Relaxed surfaces of LiRu2O4 (Pnma)

Miller indices refer to the conventional cell with roughly a = 9.4 Å, b = 2.8 Å, c = 11.1 Å. A slab's termination, or an adsorbate's site, needn't be the most stable one. Unless it was free, the lattice is the bulk crystal's, which may come from another functional.

A (100) slab (8 Li, 32 O and 16 Ru atoms), relaxed in r2SCAN with the first 24 atoms held:
56
Lattice="5.5041 0 0 0 11.114 0 0 0 23.691" pbc="T T F"
Ru 0.688 9.794 10.089
Ru 3.44 9.794 10.089
Ru 0.688 4.369 10.306
Ru 3.44 4.369 10.306
O 0.688 0.704 10.393
O 3.44 0.704 10.393
O 2.064 5.886 10.616
O 4.816 5.886 10.616
O 2.064 9.337 11.463
O 4.816 9.337 11.463
Li 2.064 1.179 11.838
Li 4.816 1.179 11.838
Li 0.688 6.736 11.853
Li 3.44 6.736 11.853
O 0.688 3.78 12.228
O 3.44 3.78 12.228
O 0.688 0.329 13.075
O 3.44 0.329 13.075
O 2.064 6.261 13.298
O 4.816 6.261 13.298
Ru 2.064 9.926 13.385
Ru 4.816 9.926 13.385
Ru 2.064 4.237 13.602
Ru 4.816 4.237 13.602
Li 3.43 10.762 7.419
O 0.661 1.838 7.603
Li 5.345 3.593 7.697
O 3.44 1.553 7.765
O 0.669 5.167 8.4
O 3.452 5.411 8.491
O 2.045 10.43 8.685
O 4.828 10.404 8.68
Ru 1.944 6.692 8.806
Ru 4.943 6.711 8.817
Ru 1.942 1.328 8.984
Ru 4.923 1.283 8.999
O 3.436 7.966 9.219
O 0.695 8.096 9.282
O 4.828 3.085 9.741
O 2.049 3.073 9.814
O 0.676 8.642 13.95
O 3.455 8.63 13.877
O 4.809 2.539 14.409
O 2.069 2.409 14.472
Ru 0.582 6.84 14.692
Ru 3.562 6.885 14.707
Ru 3.56 1.135 14.885
Ru 0.561 1.154 14.874
O 0.676 4.847 15.011
O 3.459 4.873 15.006
O 2.052 10.968 15.2
O 4.835 10.724 15.291
O 2.064 7.111 15.926
Li 0.16 9.15 15.994
O 4.843 7.396 16.088
Li 2.074 5.205 16.272

A (100) slab (8 Li, 32 O and 16 Ru atoms, net moment 0.1 μB), relaxed in r2SCAN with the first 34 atoms held:
56
Lattice="5.5041 0 0 0 11.114 0 0 0 23.691" pbc="T T F"
Li 3.43 10.762 6.169
O 0.661 1.838 6.353
Li 5.345 3.593 6.447
O 3.44 1.553 6.515
O 0.669 5.167 7.15
O 3.452 5.411 7.241
O 2.045 10.43 7.435
O 4.828 10.404 7.43
Ru 1.944 6.692 7.556
Ru 4.943 6.711 7.567
Ru 1.942 1.328 7.734
Ru 4.923 1.283 7.749
O 3.436 7.966 7.969
O 0.695 8.096 8.032
O 4.828 3.085 8.491
O 2.049 3.073 8.564
Ru 0.688 9.794 8.839
Ru 3.44 9.794 8.839
O 0.688 0.704 9.143
O 3.44 0.704 9.143
Ru 0.688 4.369 9.056
Ru 3.44 4.369 9.056
O 2.064 5.886 9.366
O 4.816 5.886 9.366
O 2.064 9.337 10.213
O 4.816 9.337 10.213
Li 2.064 1.179 10.588
Li 4.816 1.179 10.588
Li 0.688 6.736 10.603
Li 3.44 6.736 10.603
O 0.688 3.78 10.978
O 3.44 3.78 10.978
O 0.688 0.329 11.825
O 3.44 0.329 11.825
O 4.781 6.249 11.933
O 2.085 6.26 12.091
Ru 2.074 9.933 12.145
Ru 4.81 9.922 12.111
Ru 2.152 4.209 12.4
Ru 4.738 4.234 12.376
O 3.458 8.622 12.598
O 0.678 8.639 12.66
O 4.794 2.534 13.207
O 2.085 2.386 13.274
Ru 0.566 6.818 13.368
Ru 3.569 6.884 13.418
Ru 0.561 1.142 13.628
Ru 3.574 1.105 13.655
O 0.687 4.814 13.68
O 3.468 4.879 13.825
O 4.851 10.695 14.029
O 2.05 10.952 13.964
O 2.049 7.131 14.628
Li 0.281 9.121 14.697
O 4.859 7.39 14.783
Li 2.018 5.256 15.024

A (100) slab with F added as an adsorbate (1 F, 8 Li, 32 O and 16 Ru atoms, net moment 1.7 μB), relaxed in r2SCAN with the first 34 atoms held:
57
Lattice="5.5041 0 0 0 11.114 0 0 0 23.691" pbc="T T F"
Li 3.43 10.762 6.169
O 0.661 1.838 6.353
Li 5.345 3.593 6.447
O 3.44 1.553 6.515
O 0.669 5.167 7.15
O 3.452 5.411 7.241
O 2.045 10.43 7.435
O 4.828 10.404 7.43
Ru 1.944 6.692 7.556
Ru 4.943 6.711 7.567
Ru 1.942 1.328 7.734
Ru 4.923 1.283 7.749
O 3.436 7.966 7.969
O 0.695 8.096 8.032
O 4.828 3.085 8.491
O 2.049 3.073 8.564
Ru 0.688 9.794 8.839
Ru 3.44 9.794 8.839
O 0.688 0.704 9.143
O 3.44 0.704 9.143
Ru 0.688 4.369 9.056
Ru 3.44 4.369 9.056
O 2.064 5.886 9.366
O 4.816 5.886 9.366
O 2.064 9.337 10.213
O 4.816 9.337 10.213
Li 2.064 1.179 10.588
Li 4.816 1.179 10.588
Li 0.688 6.736 10.603
Li 3.44 6.736 10.603
O 0.688 3.78 10.978
O 3.44 3.78 10.978
O 0.688 0.329 11.825
O 3.44 0.329 11.825
O 4.773 6.232 11.964
O 2.096 6.269 12.092
Ru 2.053 9.925 12.143
Ru 4.834 9.912 12.105
Ru 2.193 4.237 12.396
Ru 4.717 4.225 12.364
O 0.671 8.597 12.629
O 3.462 8.63 12.599
O 4.81 2.459 13.082
O 2.116 2.409 13.338
Ru 0.586 6.805 13.389
Ru 3.572 6.885 13.448
O 0.684 4.768 13.634
Ru 0.582 1.133 13.659
Ru 3.591 1.071 13.653
O 3.477 4.863 13.801
O 4.878 10.68 14.029
O 2.046 10.955 13.97
O 2.051 7.222 14.559
O 4.868 7.391 14.794
Li 0.278 9.12 14.802
Li 1.323 3.505 14.949
F 0.572 1.954 15.515

A (100) slab (8 Li, 32 O and 16 Ru atoms, net moment 1.2 μB), relaxed in r2SCAN with the first 34 atoms held:
56
Lattice="5.5041 0 0 0 11.114 0 0 0 23.691" pbc="T T F"
Li 3.43 10.762 6.169
O 0.661 1.838 6.353
Li 5.345 3.593 6.447
O 3.44 1.553 6.515
O 0.669 5.167 7.15
O 3.452 5.411 7.241
O 2.045 10.43 7.435
O 4.828 10.404 7.43
Ru 1.944 6.692 7.556
Ru 4.943 6.711 7.567
Ru 1.942 1.328 7.734
Ru 4.923 1.283 7.749
O 3.436 7.966 7.969
O 0.695 8.096 8.032
O 4.828 3.085 8.491
O 2.049 3.073 8.564
Ru 0.688 9.794 8.839
Ru 3.44 9.794 8.839
O 0.688 0.704 9.143
O 3.44 0.704 9.143
Ru 0.688 4.369 9.056
Ru 3.44 4.369 9.056
O 2.064 5.886 9.366
O 4.816 5.886 9.366
O 2.064 9.337 10.213
O 4.816 9.337 10.213
Li 2.064 1.179 10.588
Li 4.816 1.179 10.588
Li 0.688 6.736 10.603
Li 3.44 6.736 10.603
O 0.688 3.78 10.978
O 3.44 3.78 10.978
O 0.688 0.329 11.825
O 3.44 0.329 11.825
O 4.767 6.232 11.959
O 2.081 6.29 12.077
Ru 2.068 9.929 12.141
Ru 4.815 9.916 12.096
Ru 4.712 4.229 12.388
Ru 2.169 4.255 12.366
O 0.668 8.62 12.632
O 3.461 8.619 12.574
O 4.779 2.511 13.224
Ru 0.572 6.82 13.381
Ru 3.559 6.899 13.439
O 2.08 2.449 13.504
O 0.683 4.795 13.648
Ru 0.553 1.123 13.655
Ru 3.563 1.081 13.688
O 3.448 4.874 13.826
O 4.846 10.666 14.001
O 2.036 10.923 13.976
O 2.041 7.242 14.563
Li 0.354 9.126 14.7
Li 2.015 4.011 14.79
O 4.862 7.409 14.786
